Relaxed surfaces of Ti9Si12SSe2 (Pmmn)

Miller indices refer to the conventional cell with roughly a = 10.5 Å, b = 3.5 Å, c = 19.3 Å. A slab's termination, or an adsorbate's site, needn't be the most stable one. Unless it was free, the lattice is the bulk crystal's, which may come from another functional.

A (001) slab (2 S, 4 Se, 24 Si and 18 Ti atoms), relaxed in r2SCAN:
48
Lattice="3.5349 0 0 0 10.5108 0 0 0 32.1094" pbc="T T F"
Se 0.884 0.85 7.229
Se 0.884 4.406 7.229
S 0.884 7.883 7.394
Ti 2.651 2.628 8.271
Ti 2.651 6.19 8.287
Ti 2.651 9.576 8.287
Si 2.651 0.872 10.276
Si 0.884 2.628 10.263
Si 2.651 4.384 10.276
Si 0.884 6.133 10.285
Si 2.651 7.883 10.32
Si 0.884 9.633 10.285
Ti 0.884 0.877 12.281
Ti 0.884 4.378 12.281
Ti 0.884 7.883 12.3
Si 2.651 2.628 12.917
Si 2.651 6.128 12.925
Si 2.651 9.638 12.925
Si 0.884 2.628 14.483
Si 0.884 6.13 14.489
Si 0.884 9.636 14.489
Ti 2.651 0.877 15.048
Ti 2.651 4.378 15.048
Ti 2.651 7.883 15.052
Ti 0.884 2.628 17.058
Ti 0.884 6.132 17.062
Ti 0.884 9.634 17.062
Si 2.651 0.875 17.62
Si 2.651 4.38 17.62
Si 2.651 7.883 17.627
Si 0.884 0.873 19.185
Si 0.884 4.382 19.185
Si 0.884 7.883 19.192
Ti 2.651 2.628 19.81
Ti 2.651 6.132 19.829
Ti 2.651 9.634 19.829
Si 2.651 0.877 21.824
Si 0.884 2.628 21.789
Si 2.651 4.378 21.824
Si 0.884 6.127 21.833
Si 2.651 7.883 21.846
Si 0.884 9.639 21.833
Ti 0.884 0.935 23.822
Ti 0.884 4.321 23.822
Ti 0.884 7.883 23.839
S 2.651 2.628 24.715
Se 2.651 6.105 24.881
Se 2.651 9.661 24.881

A (311) slab (10 S, 20 Se, 120 Si and 90 Ti atoms), relaxed in r2SCAN:
240
Lattice="14.931 0 0 2.5106 19.4955 0 0 0 26.244" pbc="T T F"
Si 2.615 4.526 7.201
Si 7.592 4.529 7.199
Si 12.567 4.526 7.199
Ti 5.079 5.094 7.543
Ti 10.054 5.093 7.546
Ti 15.031 5.081 7.541
Si 3.804 15.073 7.563
Si 6.27 15.079 7.569
Si 8.745 15.067 7.556
Si 11.226 15.112 7.556
Si 13.744 15.091 7.557
Si 16.233 15.107 7.568
Si 6.36 19.174 7.847
Si 11.336 19.173 7.842
Si 16.315 19.172 7.843
Se 5.031 10.017 7.9
Se 10.027 10.007 7.919
Si 1.296 2.781 8.088
Si 6.272 2.785 8.084
Si 11.249 2.781 8.085
S 14.98 9.937 8.067
Ti 1.319 0.24 8.17
Ti 6.296 0.242 8.17
Ti 11.273 0.238 8.166
Se 2.551 12.005 8.212
Se 12.512 12.012 8.196
Ti 8.766 2.226 8.347
Ti 2.47 9.259 8.292
Ti 7.53 9.302 8.305
Ti 3.79 2.229 8.351
Ti 13.745 2.225 8.352
Ti 12.562 9.285 8.395
S 7.518 11.993 8.371
Ti 5.09 12.84 8.631
Ti 9.965 12.876 8.556
Ti 15.003 12.902 8.561
Si 10.002 17.372 8.649
Si 5.03 17.371 8.653
Si 14.985 17.372 8.651
Si 1.302 6.986 8.82
Si 3.782 7.005 8.794
Si 6.288 7.019 8.808
Si 8.771 7.012 8.808
Si 11.269 7.009 8.817
Si 13.742 6.971 8.804
Ti 2.557 16.93 8.99
Ti 7.527 16.937 8.987
Ti 12.503 16.932 8.98
Si 5.071 4.107 9.793
Si 10.044 4.1 9.792
Si 15.024 4.101 9.796
Ti 2.555 4.79 9.88
Ti 7.534 4.797 9.877
Ti 12.508 4.779 9.877
Si 3.814 14.737 9.957
Si 8.776 14.738 9.957
Si 11.262 14.734 9.955
Si 13.763 14.739 9.953
Si 16.254 14.741 9.972
Si 6.293 14.756 9.973
Ti 5.032 8.847 10.427
Ti 14.952 8.831 10.436
Si 3.886 18.809 10.445
Si 8.862 18.805 10.443
Si 13.838 18.803 10.441
Ti 10.048 8.833 10.497
Ti 6.342 19.436 10.499
Ti 11.319 19.429 10.494
Ti 16.296 19.432 10.496
S 12.493 9.705 10.648
Se 2.552 9.787 10.646
Ti 1.302 1.909 10.733
Ti 6.277 1.908 10.729
Ti 11.255 1.904 10.729
Se 7.525 9.769 10.667
Se 10.024 11.64 10.801
S 5.029 11.702 10.804
Se 14.997 11.658 10.802
Si 3.781 2.471 10.857
Si 8.757 2.463 10.853
Si 13.736 2.464 10.858
Ti 2.594 12.565 10.946
Ti 7.491 12.563 10.893
Ti 12.513 12.564 10.885
Si 1.3 6.642 11.32
Si 11.255 6.622 11.312
Si 13.734 6.648 11.316
Si 3.786 6.665 11.309
Si 6.282 6.652 11.315
Si 8.765 6.655 11.318
Ti 5.058 16.583 11.402
Ti 10.032 16.57 11.395
Ti 15.013 16.573 11.399
Si 2.562 17.196 11.509
Si 7.539 17.193 11.509
Si 12.515 17.188 11.503
Si 2.536 3.891 12.27
Si 7.511 3.883 12.263
Si 12.489 3.882 12.268
Ti 5.021 4.502 12.344
Ti 9.995 4.486 12.343
Ti 14.972 4.499 12.351
Si 6.281 14.437 12.441
Si 8.771 14.434 12.439
Si 11.265 14.431 12.431
Si 13.757 14.431 12.438
Si 16.245 14.442 12.444
Si 3.797 14.46 12.44
Ti 12.448 8.491 12.85
Ti 2.537 8.481 12.884
Ti 7.563 8.481 12.93
Si 6.293 18.591 12.941
Si 11.268 18.586 12.936
Si 16.246 18.594 12.939
S 10.01 9.34 12.985
Se 5.032 9.41 12.978
Se 14.982 9.41 13
Ti 3.797 19.138 12.993
Ti 8.773 19.134 12.991
Ti 13.749 19.133 12.988
Se 12.502 11.356 13.244
Ti 3.78 1.632 13.253
Ti 8.756 1.628 13.251
Ti 13.735 1.633 13.256
Si 1.285 2.18 13.308
Si 6.261 2.175 13.303
Si 11.239 2.172 13.305
S 2.543 11.426 13.259
Se 7.521 11.356 13.266
Ti 4.99 12.284 13.314
Ti 10.016 12.285 13.36
Ti 15.036 12.275 13.394
Si 1.288 6.335 13.812
Si 3.782 6.331 13.805
Si 6.272 6.329 13.803
Si 8.756 6.306 13.804
Si 11.239 6.324 13.8
Si 13.727 6.335 13.806
Ti 2.558 16.28 13.901
Ti 7.532 16.264 13.9
Ti 12.512 16.267 13.893
Si 5.043 16.883 13.981
Si 10.017 16.875 13.974
Si 14.995 16.884 13.976
Si 5.014 3.573 14.735
Si 9.991 3.57 14.735
Si 14.969 3.578 14.741
Ti 2.521 4.196 14.849
Ti 7.495 4.183 14.842
Ti 12.471 4.193 14.845
Si 3.788 14.111 14.926
Si 6.271 14.114 14.929
Si 8.768 14.101 14.935
Si 11.254 14.124 14.924
Si 13.75 14.118 14.928
Si 16.229 14.144 14.932
Ti 9.96 8.201 15.298
Ti 5.062 8.203 15.351
Ti 14.971 8.202 15.359
Se 2.529 9.126 15.443
S 7.524 9.064 15.44
Se 12.488 9.108 15.441
Si 3.796 18.303 15.391
Si 8.772 18.295 15.387
Si 13.748 18.302 15.386
Ti 6.276 18.858 15.515
Ti 11.251 18.857 15.511
Ti 16.229 18.861 15.515
Se 5.029 10.997 15.577
Se 10.002 10.979 15.598
S 14.991 11.061 15.596
Ti 6.211 1.33 15.745
Ti 11.188 1.334 15.748
Ti 2.505 11.933 15.747
Ti 1.235 1.337 15.75
Si 3.691 1.961 15.801
Si 8.667 1.957 15.799
Si 13.646 1.963 15.803
Ti 7.521 11.919 15.817
Ti 12.532 11.935 15.808
Si 1.291 6.031 16.289
Si 3.777 6.028 16.287
Si 6.26 6.01 16.271
Si 8.739 6.029 16.287
Si 11.23 6.025 16.272
Si 13.722 6.026 16.291
Ti 5.02 15.969 16.367
Ti 9.998 15.976 16.364
Ti 14.977 15.987 16.367
Si 12.461 16.665 16.448
Si 2.509 16.666 16.452
Si 7.482 16.659 16.451
Ti 5.027 3.829 17.257
Ti 9.996 3.836 17.254
Ti 14.982 3.834 17.264
Si 6.265 13.747 17.436
Si 3.782 13.754 17.436
Si 11.251 13.78 17.424
Si 13.743 13.795 17.44
Si 16.215 13.757 17.427
Si 8.771 13.761 17.45
Si 2.551 3.394 17.595
Si 7.523 3.395 17.591
Si 12.5 3.394 17.593
Ti 7.463 7.926 17.613
Ti 2.588 7.89 17.688
Ti 12.481 7.864 17.683
Ti 14.922 11.48 17.849
S 5.035 8.773 17.873
Ti 5.023 11.464 17.939
Ti 3.788 18.54 17.897
Ti 8.763 18.537 17.893
Ti 13.739 18.54 17.892
Se 10.002 8.761 18.032
Se 14.972 8.754 18.048
Ti 10.083 11.507 17.952
Ti 3.746 1.029 18.074
Ti 8.723 1.03 18.074
Ti 13.7 1.032 18.078
S 12.504 10.828 18.177
Si 6.281 17.981 18.16
Si 11.257 17.985 18.156
Si 16.235 17.985 18.159
Se 7.522 10.749 18.344
Se 2.526 10.759 18.325
Si 1.217 1.593 18.402
Si 6.193 1.592 18.397
Si 11.169 1.594 18.401
Si 1.327 5.654 18.688
Si 3.808 5.698 18.688
Si 6.283 5.687 18.675
Si 8.749 5.693 18.681
Si 11.251 5.659 18.676
Si 13.741 5.675 18.687
Ti 2.499 15.673 18.698
Ti 7.475 15.672 18.701
Ti 12.454 15.685 18.703
Si 4.961 16.237 19.045
Si 9.938 16.24 19.043
Si 14.917 16.24 19.045

A (312) slab (10 S, 20 Se, 120 Si and 90 Ti atoms), relaxed in r2SCAN with the first 86 atoms held:
240
Lattice="14.931 0 0 5.0213 19.9662 0 0 0 26.877" pbc="T T F"
Si 3.781 6.823 11.593
Si 6.27 6.826 11.594
Si 8.754 6.798 11.582
Si 11.238 6.828 11.585
Si 13.727 6.825 11.585
Si 16.22 6.833 11.591
Se 7.519 11.847 11.595
Se 12.5 11.846 11.599
S 17.475 11.904 11.612
Ti 4.99 12.748 11.785
Ti 10.009 12.738 11.826
Ti 15.028 12.727 11.867
Si 5.009 3.957 12.135
Si 9.988 3.957 12.136
Si 14.964 3.964 12.137
Si 6.288 19.07 12.172
Si 11.265 19.064 12.17
Si 16.241 19.071 12.171
Ti 2.523 4.581 12.297
Ti 7.499 4.566 12.292
Ti 12.475 4.582 12.295
Ti 8.777 19.61 12.311
Ti 13.753 19.611 12.31
Ti 18.73 19.615 12.312
Ti 1.266 1.596 12.812
Ti 6.243 1.591 12.812
Ti 11.221 1.596 12.813
Ti 7.52 16.625 12.826
Ti 12.499 16.625 12.828
Ti 17.475 16.641 12.831
Si 3.755 2.136 12.951
Si 8.732 2.136 12.952
Si 13.709 2.143 12.953
Si 5.033 17.25 12.988
Si 10.009 17.242 12.986
Si 14.986 17.25 12.987
Ti 5.052 8.459 13.338
Ti 9.945 8.48 13.256
Ti 14.964 8.469 13.297
S 7.499 9.303 13.512
Se 2.524 9.36 13.528
Se 12.474 9.361 13.524
Si 3.773 14.381 13.529
Si 6.261 14.383 13.53
Si 8.754 14.374 13.532
Si 11.247 14.381 13.539
Si 13.735 14.378 13.538
Si 16.22 14.409 13.541
Si 3.759 6.206 14.004
Si 6.243 6.177 13.992
Si 8.728 6.208 13.995
Si 11.216 6.205 13.994
Si 13.709 6.213 14.001
Si 16.202 6.203 14.003
Se 5.008 11.227 14.005
Se 9.989 11.226 14.009
S 14.964 11.284 14.021
Ti 7.499 12.118 14.236
Ti 17.411 12.127 14.195
Ti 12.518 12.106 14.277
Si 2.499 3.337 14.545
Si 7.477 3.336 14.546
Si 12.454 3.344 14.547
Si 8.754 18.444 14.58
Si 13.731 18.45 14.581
Si 18.708 18.45 14.582
Ti 4.988 3.946 14.702
Ti 9.964 3.962 14.705
Ti 14.943 3.961 14.707
Ti 6.266 18.99 14.721
Ti 11.242 18.991 14.72
Ti 16.22 18.995 14.721
Ti 3.733 0.971 15.221
Ti 8.71 0.976 15.223
Ti 13.686 0.976 15.222
Ti 5.009 16.005 15.236
Ti 9.988 16.005 15.238
Ti 14.964 16.02 15.241
Si 1.244 1.516 15.361
Si 6.222 1.516 15.362
Si 11.198 1.522 15.363
Si 7.499 16.622 15.395
Si 12.475 16.63 15.397
Si 17.453 16.629 15.398
Ti 12.454 7.849 15.707
Ti 7.435 7.86 15.666
Si 1.368 0.328 7.219
Si 6.345 0.324 7.217
Si 11.323 0.322 7.22
Ti 3.796 0.92 7.643
Ti 8.772 0.913 7.643
Ti 13.749 0.919 7.641
Si 5.029 18.486 7.943
Si 10.006 18.48 7.941
Si 14.986 18.476 7.942
Si 3.86 3.433 8.006
Si 8.836 3.425 8.004
Si 13.813 3.43 8.004
Ti 1.322 2.717 8.107
Ti 6.298 2.712 8.103
Ti 11.276 2.712 8.106
Ti 7.524 17.97 8.124
Ti 12.504 17.97 8.121
Ti 17.481 17.963 8.128
Se 17.453 10.509 8.538
Se 7.516 10.504 8.553
Si 6.266 15.638 8.644
Si 13.751 15.648 8.611
Si 18.723 15.627 8.618
Si 8.767 15.652 8.608
S 12.467 10.407 8.686
Si 16.226 15.642 8.653
Si 11.247 15.654 8.65
Ti 14.888 9.718 8.831
Ti 5.017 9.757 8.845
Ti 10.044 9.744 8.938
Se 10.007 12.483 9.059
Se 14.975 12.471 9.073
Si 3.761 7.438 9.167
Si 6.272 7.443 9.196
Si 8.739 7.434 9.168
Si 11.235 7.39 9.186
Si 13.701 7.409 9.152
Si 16.209 7.429 9.19
S 5.011 12.456 9.214
Si 2.515 4.711 9.463
Si 7.49 4.704 9.459
Si 12.469 4.708 9.462
Ti 7.463 13.282 9.504
Ti 12.496 13.297 9.519
Ti 17.515 13.234 9.577
Si 8.823 19.626 9.781
Si 13.801 19.621 9.781
Si 18.776 19.63 9.781
Ti 1.295 0.28 9.889
Ti 6.272 0.275 9.887
Ti 11.249 0.278 9.889
Ti 9.985 5.133 9.874
Ti 14.964 5.146 9.878
Ti 5.012 5.153 9.878
Ti 3.817 2.189 10.378
Ti 8.794 2.186 10.378
Ti 13.772 2.192 10.38
Ti 5.037 17.3 10.431
Ti 10.013 17.294 10.436
Ti 14.997 17.29 10.438
Si 1.357 2.812 10.574
Si 6.332 2.806 10.57
Si 11.311 2.808 10.573
Si 7.525 17.815 10.59
Si 12.504 17.808 10.588
Si 17.48 17.818 10.591
Ti 12.446 9.084 10.942
Ti 2.531 9.095 10.951
Ti 7.547 9.083 11.016
Si 3.782 15.04 11.067
Si 6.264 15.019 11.061
Si 8.754 15.018 11.057
Si 11.248 15.013 11.065
Si 13.742 15.019 11.07
Si 16.229 15.011 11.066
Se 5.022 10.009 11.248
S 9.987 9.962 11.234
Se 14.987 10.028 11.234
Ti 2.545 7.864 15.738
S 5.008 8.72 15.903
Se 9.971 8.753 15.9
Se 14.946 8.769 15.911
Si 6.259 13.746 15.972
Si 3.758 13.754 15.974
Si 8.743 13.761 15.978
Si 11.242 13.763 15.973
Si 13.719 13.781 15.984
Si 16.208 13.755 15.97
Se 7.485 10.559 16.296
S 12.475 10.624 16.295
Se 17.443 10.58 16.282
Si 3.744 5.56 16.444
Si 8.715 5.571 16.443
Si 6.223 5.582 16.457
Si 11.205 5.578 16.46
Si 13.705 5.573 16.455
Si 16.191 5.58 16.461
Ti 14.918 11.492 16.521
Ti 5.007 11.474 16.586
Ti 10.023 11.494 16.593
Si 4.938 2.673 16.923
Si 9.915 2.683 16.925
Si 14.896 2.679 16.924
Ti 2.483 3.281 17.065
Ti 7.452 3.286 17.057
Ti 12.436 3.283 17.058
Ti 8.756 18.316 17.082
Ti 13.734 18.322 17.083
Ti 18.713 18.322 17.084
Si 6.27 17.786 17.236
Si 11.247 17.791 17.236
Si 16.226 17.791 17.236
Ti 1.236 0.409 17.608
Ti 6.213 0.41 17.609
Ti 11.189 0.414 17.61
Ti 7.47 15.398 17.578
Ti 12.451 15.412 17.584
Ti 17.423 15.389 17.582
Ti 4.948 7.377 17.931
Si 3.726 0.785 18.012
Si 8.7 0.795 18.012
Si 13.679 0.794 18.011
Ti 9.965 7.312 17.985
Ti 14.997 7.33 18
Si 4.96 15.954 17.955
Si 9.939 15.956 17.957
Si 14.92 15.96 17.965
S 2.521 8.137 18.303
Se 7.489 8.111 18.45
Si 3.759 13.134 18.387
Si 6.247 13.148 18.371
Si 13.711 13.138 18.388
Si 16.182 13.133 18.366
Si 8.748 13.167 18.404
Si 11.221 13.192 18.373
Se 12.456 8.099 18.462
Ti 12.41 10.825 18.591
Ti 17.441 10.809 18.688
Ti 7.572 10.85 18.701
S 9.995 10.166 18.836
Si 1.263 4.982 18.876
Si 3.732 4.999 18.866
Si 6.236 4.972 18.867
Si 8.701 4.965 18.873
Si 11.215 4.959 18.874
Si 13.684 4.963 18.875
Se 5.011 10.067 18.995
Se 14.943 10.071 18.975
Ti 4.928 2.744 19.367
Ti 9.91 2.729 19.374
Ti 14.894 2.731 19.372
Si 2.427 2.128 19.471
Si 7.397 2.148 19.47
Si 12.382 2.147 19.473

A (312) slab (10 S, 20 Se, 120 Si and 90 Ti atoms), relaxed in r2SCAN with the first 84 atoms held:
240
Lattice="14.931 0 0 5.0213 19.9662 0 0 0 27.0316" pbc="T T F"
Ti 12.456 9.1 11.432
Ti 2.544 9.089 11.472
Ti 7.563 9.079 11.513
S 10.009 9.923 11.687
Se 5.034 9.98 11.704
Se 14.984 9.981 11.7
Si 3.799 15.029 11.716
Si 6.283 15.001 11.705
Si 8.772 15.004 11.705
Si 11.265 14.994 11.707
Si 13.758 15.002 11.714
Si 16.246 14.999 11.713
Si 3.781 6.823 12.178
Si 6.27 6.826 12.179
Si 8.754 6.798 12.167
Si 11.238 6.828 12.171
Si 13.727 6.825 12.17
Si 16.22 6.833 12.176
Se 7.519 11.847 12.18
Se 12.5 11.846 12.184
S 17.475 11.904 12.197
Ti 4.99 12.748 12.37
Ti 10.009 12.738 12.411
Ti 15.028 12.727 12.452
Si 5.009 3.957 12.72
Si 9.988 3.957 12.721
Si 14.964 3.964 12.723
Si 6.288 19.07 12.757
Si 11.265 19.064 12.755
Si 16.241 19.071 12.756
Ti 2.523 4.581 12.883
Ti 7.499 4.566 12.878
Ti 12.475 4.582 12.881
Ti 8.777 19.61 12.896
Ti 13.753 19.611 12.895
Ti 18.73 19.615 12.897
Ti 1.266 1.596 13.397
Ti 6.243 1.591 13.397
Ti 11.221 1.596 13.398
Ti 7.52 16.625 13.411
Ti 12.499 16.625 13.413
Ti 17.475 16.641 13.416
Si 3.755 2.136 13.537
Si 8.732 2.136 13.537
Si 13.709 2.143 13.539
Si 5.033 17.25 13.573
Si 10.009 17.242 13.571
Si 14.986 17.25 13.572
Ti 9.945 8.48 13.841
Ti 5.052 8.459 13.923
Ti 14.964 8.469 13.882
S 7.499 9.303 14.097
Se 2.524 9.36 14.114
Se 12.474 9.361 14.11
Si 3.773 14.381 14.114
Si 6.261 14.383 14.115
Si 8.754 14.374 14.117
Si 11.247 14.381 14.124
Si 13.735 14.378 14.123
Si 16.22 14.409 14.126
Si 3.759 6.206 14.589
Si 6.243 6.177 14.577
Si 8.728 6.208 14.58
Si 11.216 6.205 14.58
Si 13.709 6.213 14.586
Si 16.202 6.203 14.588
Se 5.008 11.227 14.59
Se 9.989 11.226 14.594
S 14.964 11.284 14.607
Ti 7.499 12.118 14.821
Ti 17.411 12.127 14.78
Ti 12.518 12.106 14.862
Si 2.499 3.337 15.13
Si 7.477 3.336 15.131
Si 12.454 3.344 15.133
Si 8.754 18.444 15.165
Si 13.731 18.45 15.166
Si 18.708 18.45 15.167
Ti 4.988 3.946 15.287
Ti 9.964 3.962 15.29
Ti 14.943 3.961 15.292
Ti 6.266 18.99 15.306
Ti 11.242 18.991 15.305
Ti 16.22 18.995 15.307
Si 5.118 4.871 7.464
Si 15.124 4.883 7.48
Si 1.35 0.282 7.794
Si 6.335 0.301 7.797
Si 11.304 0.32 7.795
Si 10.082 5.305 7.787
Si 5.093 7.158 7.848
Si 15.045 7.175 7.844
Ti 3.777 0.828 8.198
Ti 13.734 0.832 8.202
Ti 8.758 0.876 8.208
Ti 12.61 5.729 8.167
Ti 2.614 5.783 8.18
Ti 7.5 5.763 8.182
Si 8.777 3.42 8.442
Si 3.744 3.32 8.497
Si 13.699 3.327 8.488
Si 5.025 18.44 8.523
Si 10.009 18.445 8.519
Si 14.981 18.471 8.519
Ti 1.299 2.744 8.616
Ti 6.294 2.768 8.6
Ti 11.246 2.795 8.624
Ti 7.523 17.94 8.721
Ti 12.503 17.946 8.715
Ti 17.471 17.941 8.719
Se 17.478 10.53 9.027
Se 7.54 10.543 9.054
S 12.492 10.462 9.193
Si 8.769 15.631 9.23
Si 13.752 15.628 9.233
Si 18.727 15.62 9.24
Ti 14.915 9.727 9.286
Ti 5.045 9.775 9.31
Si 6.268 15.624 9.268
Si 11.25 15.637 9.274
Si 16.235 15.614 9.281
Ti 10.07 9.771 9.418
Si 11.235 7.405 9.624
Si 8.807 7.455 9.65
Se 10.021 12.499 9.63
Se 14.998 12.478 9.643
Si 13.631 7.449 9.809
Si 3.76 7.489 9.825
Si 6.406 7.492 9.838
Si 16.305 7.46 9.839
S 5.021 12.477 9.782
Ti 7.478 13.294 10.099
Ti 12.512 13.303 10.113
Ti 17.529 13.248 10.172
Si 2.572 4.485 10.268
Si 7.547 4.485 10.277
Si 12.524 4.488 10.291
Ti 5.039 5.206 10.35
Ti 14.991 5.19 10.364
Si 8.818 19.606 10.366
Si 13.794 19.609 10.362
Si 18.771 19.606 10.366
Ti 1.289 0.241 10.455
Ti 6.269 0.239 10.454
Ti 11.246 0.242 10.452
Ti 10.011 5.146 10.472
Ti 8.752 2.188 10.944
Ti 3.779 2.187 10.954
Ti 13.739 2.183 10.953
Ti 5.043 17.293 11.033
Ti 10.018 17.287 11.032
Ti 14.998 17.285 11.029
Si 1.279 2.729 11.139
Si 6.256 2.725 11.128
Si 11.235 2.72 11.14
Si 7.528 17.797 11.184
Si 12.506 17.795 11.18
Si 17.479 17.798 11.182
Ti 3.702 0.974 15.839
Ti 8.678 0.965 15.832
Ti 13.647 0.966 15.829
Si 6.17 1.573 15.949
Ti 4.999 16.033 15.859
Ti 9.978 16.039 15.859
Ti 14.957 16.047 15.865
Si 1.174 1.59 15.962
Si 11.128 1.589 15.953
Si 7.458 16.704 16.029
Si 12.444 16.707 16.032
Si 17.419 16.714 16.04
Ti 2.525 7.852 16.308
Ti 7.47 7.865 16.255
Ti 12.461 7.875 16.315
S 5.014 8.758 16.421
Se 9.977 8.742 16.509
Se 14.951 8.754 16.514
Si 3.754 13.769 16.57
Si 6.254 13.759 16.565
Si 8.739 13.775 16.572
Si 11.238 13.775 16.566
Si 13.714 13.791 16.576
Si 16.203 13.765 16.565
Se 7.49 10.567 16.886
S 12.476 10.625 16.88
Se 17.443 10.585 16.875
Si 8.704 5.57 16.991
Si 11.215 5.579 16.956
Si 13.705 5.582 16.964
Si 16.206 5.56 17.015
Si 3.764 5.547 17.062
Si 6.214 5.569 17.102
Ti 14.915 11.494 17.109
Ti 5.008 11.493 17.174
Ti 10.026 11.502 17.181
Ti 12.46 3.251 17.619
Ti 2.485 3.267 17.674
Ti 7.501 3.296 17.666
Ti 8.748 18.383 17.684
Ti 13.725 18.41 17.68
Ti 18.704 18.404 17.683
Si 4.996 2.698 17.801
Si 9.99 2.809 17.937
Si 14.953 2.812 17.941
Si 6.258 17.8 17.864
Si 11.24 17.796 17.866
Si 16.215 17.813 17.868
Ti 1.214 0.375 18.092
Ti 6.21 0.358 18.104
Ti 11.177 0.388 18.1
Ti 7.461 15.408 18.17
Ti 12.447 15.417 18.175
Ti 17.412 15.399 18.178
Ti 4.945 7.561 18.371
Si 3.649 0.88 18.491
Si 8.647 0.914 18.5
Si 13.621 0.903 18.489
Ti 9.985 7.211 18.553
Ti 14.989 7.24 18.572
Si 4.948 15.96 18.567
Si 9.929 15.951 18.567
Si 14.909 15.968 18.575
S 2.571 8.033 18.896
Si 3.753 13.137 18.991
Si 13.706 13.136 18.978
Si 16.175 13.134 18.966
Si 6.247 13.151 18.969
Si 8.745 13.172 19.006
Si 11.216 13.194 18.969
Se 7.453 7.987 19.052
Se 12.458 8.061 19.055
Ti 12.406 10.824 19.178
Si 8.794 4.828 19.31
Si 1.259 4.866 19.338
Si 11.246 4.92 19.253
Si 13.727 4.862 19.255
Ti 17.436 10.828 19.275
Ti 7.589 10.853 19.283
S 9.996 10.201 19.429
Se 14.948 10.063 19.546
Se 5.019 10.083 19.569
